Relaxed crystal structures

CuNbTe2 (P21/m), relaxed in r2SCAN:
{"group": "P2_1/m", "cell": {"a": 6.784, "b": 3.851, "c": 7.32, "beta": 108.41}, "sites": [["Cu", "2e", 0.1032, 0.25, 0.092], ["Nb", "2e", 0.3262, 0.25, 0.5059], ["Te", "2e", 0.506, 0.25, 0.2134], ["Te", "2e", 0.9941, 0.25, 0.7088]]}

BaCu2Te2 (Pnma), relaxed in r2SCANh:
{"group": "Pnma", "cell": {"a": 10.157, "b": 4.456, "c": 11.475}, "sites": [["Ba", "4c", 0.2411, 0.25, 0.1774], ["Cu", "4c", 0.0546, 0.25, 0.8881], ["Cu", "4c", 0.077, 0.25, 0.4548], ["Te", "4c", 0.3397, 0.25, 0.4613], ["Te", "4c", 0.4791, 0.25, 0.831]]}

KCu3Te2 (C2/m), relaxed in r2SCAN:
{"group": "C2/m", "cell": {"a": 16.455, "b": 4.233, "c": 8.694, "beta": 111.02}, "sites": [["K", "4i", 0.1312, 0, 0.0438], ["Cu", "4i", 0.0863, 0, 0.4147], ["Cu", "4i", 0.3004, 0, 0.5227], ["Cu", "4i", 0.4173, 0, 0.4094], ["Te", "4i", 0.2034, 0, 0.6993], ["Te", "4i", 0.4782, 0, 0.7513]]}

KCuZnTe2 (Pnma), relaxed in r2SCAN:
{"group": "Pnma", "cell": {"a": 10.5, "b": 4.396, "c": 11.493}, "sites": [["K", "4c", 0.2612, 0.25, 0.1805], ["Zn", "4c", 0.0446, 0.25, 0.8838], ["Cu", "4c", 0.071, 0.25, 0.4577], ["Te", "4c", 0.3377, 0.25, 0.4665], ["Te", "4c", 0.4639, 0.25, 0.8343]]}
